Relaxed structures: In0.875Al0.125As/Al0.625Ga0.375Sb on AlSb(001)

Each layer is strained to the substrate's lattice, and an alloy is one quasirandom cell.

Bulk In0.875Al0.125As, strained in its (001) plane (In0.875Al0.125As), relaxed in r2SCAN+rVV10:
{"group": "C2", "cell": {"a": 12.33, "b": 12.33, "c": 11.759, "beta": 90.0}, "sites": [["Al", "4c", 0.1229, 0.6249, 0.3775], ["As", "2a", 0, 0.251, 0], ["As", "2a", 0, 0.7502, 0], ["As", "2b", 0, 0.2499, 0.5], ["As", "2b", 0, 0.7383, 0.5], ["As", "4c", 0.0004, 0.9996, 0.2527], ["As", "4c", 0.0059, 0.5058, 0.2578], ["As", "4c", 0.2434, 0.7448, 0.2603], ["As", "4c", 0.2441, 0.5057, 0.4925], ["As", "4c", 0.2495, 0.4995, 0.9973], ["As", "4c", 0.2499, 0.2502, 0.25], ["In", "4c", 0.1227, 0.6248, 0.8724], ["In", "4c", 0.1247, 0.3773, 0.1268], ["In", "4c", 0.1248, 0.8729, 0.6224], ["In", "4c", 0.1251, 0.8729, 0.1282], ["In", "4c", 0.1252, 0.3771, 0.6227], ["In", "4c", 0.1273, 0.1247, 0.3775], ["In", "4c", 0.1274, 0.1253, 0.8725]]}

A superlattice of the two layers (20 Al, 24 As, 7 Ga, 21 In and 24 Sb atoms), relaxed in r2SCAN:
96
Lattice="8.7186 0 0 0 8.7186 0 0 0 36.0251" pbc="T T T"
In 0.002 0.004 0.694
In 4.357 0.004 0.69
In 0.001 4.355 0.694
Al 4.356 4.354 0.721
As 2.274 4.347 2.112
As 6.442 4.354 2.096
As 2.18 0.014 2.192
As 6.538 0.006 2.177
In 2.195 6.522 3.637
In 6.522 6.522 3.631
In 2.197 2.198 3.686
In 6.523 2.199 3.652
As 4.362 6.54 5.14
As 8.715 6.529 5.112
As 4.38 2.179 5.189
As 8.7 2.188 5.16
In 8.692 4.38 6.643
In 4.385 4.381 6.652
In 4.384 8.697 6.659
In 8.692 8.696 6.652
As 2.187 0 8.12
As 2.178 4.36 8.09
As 6.54 4.463 8.187
As 6.528 8.614 8.216
In 2.203 2.197 9.592
In 6.519 2.195 9.592
In 2.2 6.522 9.591
Al 6.522 6.52 9.592
As 8.616 6.538 10.942
As 0.001 2.177 11.038
As 4.464 6.437 11.029
As 4.362 2.278 11.124
Al 4.381 4.38 12.468
In 8.7 4.384 12.474
In 4.38 8.693 12.476
In 8.697 8.691 12.48
As 2.286 4.383 13.839
As 6.434 4.363 13.885
As 2.182 8.7 13.939
As 6.536 8.715 13.988
In 2.203 2.209 15.379
In 6.516 2.209 15.426
In 2.203 6.513 15.418
In 6.516 6.511 15.436
As 0.013 2.2 16.903
As 4.347 2.188 16.949
As 0.006 6.52 16.921
As 4.354 6.533 16.968
Al 0.005 0.004 18.179
Al 4.353 0.005 18.222
Al 0.006 4.356 18.206
Ga 4.354 4.356 18.259
Sb 2.169 0.002 19.742
Sb 6.549 0.003 19.729
Sb 6.545 4.357 19.745
Sb 2.174 4.358 19.758
Al 2.179 2.178 21.284
Al 6.54 2.178 21.274
Al 2.179 6.542 21.282
Al 6.54 6.542 21.269
Sb 4.364 2.177 22.816
Sb 8.714 2.188 22.814
Sb 4.364 6.542 22.813
Sb 8.713 6.531 22.811
Ga 4.365 0 24.341
Al 8.716 0 24.339
Ga 4.364 4.36 24.336
Ga 8.714 4.36 24.34
Sb 2.179 4.36 25.849
Sb 2.19 0 25.857
Sb 6.531 0 25.871
Sb 6.539 4.359 25.865
Al 2.181 2.181 27.384
Ga 6.536 2.181 27.387
Al 2.181 6.537 27.384
Ga 6.536 6.538 27.387
Sb 4.366 2.187 28.913
Sb 8.711 2.171 28.915
Sb 4.366 6.532 28.912
Sb 8.711 6.548 28.914
Al 4.367 0 30.444
Ga 4.366 4.36 30.431
Al 8.711 4.36 30.434
Al 8.711 -0.001 30.472
Sb 2.198 -0.001 31.993
Sb 2.189 4.36 31.951
Sb 6.529 4.36 31.965
Sb 6.52 8.718 32.007
Al 2.207 2.198 33.512
Al 6.511 2.198 33.522
Al 2.207 6.521 33.515
Al 6.512 6.521 33.526
Sb 0.003 2.182 34.984
Sb 0.004 6.537 34.992
Sb 4.356 2.276 35.084
Sb 4.354 6.441 35.091
